Crystal record: Mg3AsCl3 (Pm-3m)

This crystal was built from Sr3AsCl3 (Pm-3m; itself a constructed crystal) by replacing Sr by Mg.

We optimised the atoms and lattice with plane-wave r2SCAN in VASP, keeping the symmetry. For comparison we relaxed it with PBEsol (VASP).

Computing times, on virtual CPUs of a shared Intel Xeon server
Method | k-points | One run
r2SCAN (VASP) | 5×5×5 | not given
PBEsol (VASP) | 5×5×5 | not given
r2SCAN+D3(BJ) (GPAW) | 5×5×5 | 3.2 min on 2 CPUs
HSE06 (VASP) | 3×3×3 | not given
HSEsol (VASP) | 3×3×3 | not given
One run is the wall time to compute the 7-atom cell from scratch, at fixed geometry with those k-points, plus any analysis of its bands, orbitals and charges, which differs between methods.

For the thermal conductivity, force constants were fitted to randomly displaced supercells, with k-meshes of their own, for the phonons' Boltzmann equation with three-phonon, four-phonon and isotope scattering. The crystal is perfect, ordered and at its 0 K volume, and conduction and scattering by electrons are left out. With PBEsol, half of about 90 measured crystals came within a fifth and nine in ten within a factor of 1.7, not counting the softest and most anharmonic, for which no value is given. Heat that tunnels between modes is added, by Wigner's formula. Where vibrations are sensitive to thermal motion, as here, PBEsol has typically come out a sixth too low.

Method | Band gap (eV) | Formation energy (eV/atom) | Volume per atom (Å³) | Mean lattice thermal conductivity at 300 K (W/(m K))
r2SCAN | 2.81 | −1.601 | 20.94 | n/a
PBEsol | 2.15 | −1.401 | 20.81 | 2.20

In r2SCAN the gap is nearly direct; the valence edge is mainly As p and Cl p; the conduction edge is mainly Mg s.

At 0 K, r2SCAN finds no imaginary vibration at the zone centre.

The crystal is cubic (Pm-3m). Its primitive cell in JSON:
{"lattice_angstrom": [[5.2725, 0.0, 0.0], [0.0, 5.2725, 0.0], [0.0, 0.0, 5.2725]], "species": ["Cl", "Cl", "Cl", "As", "Mg", "Mg", "Mg"], "fractional": [[0.5, 0.0, 0.0], [0.0, 0.5, 0.0], [0.0, 0.0, 0.5], [0.5, 0.5, 0.5], [0.0, 0.5, 0.5], [0.5, 0.0, 0.5], [0.5, 0.5, 0.0]]}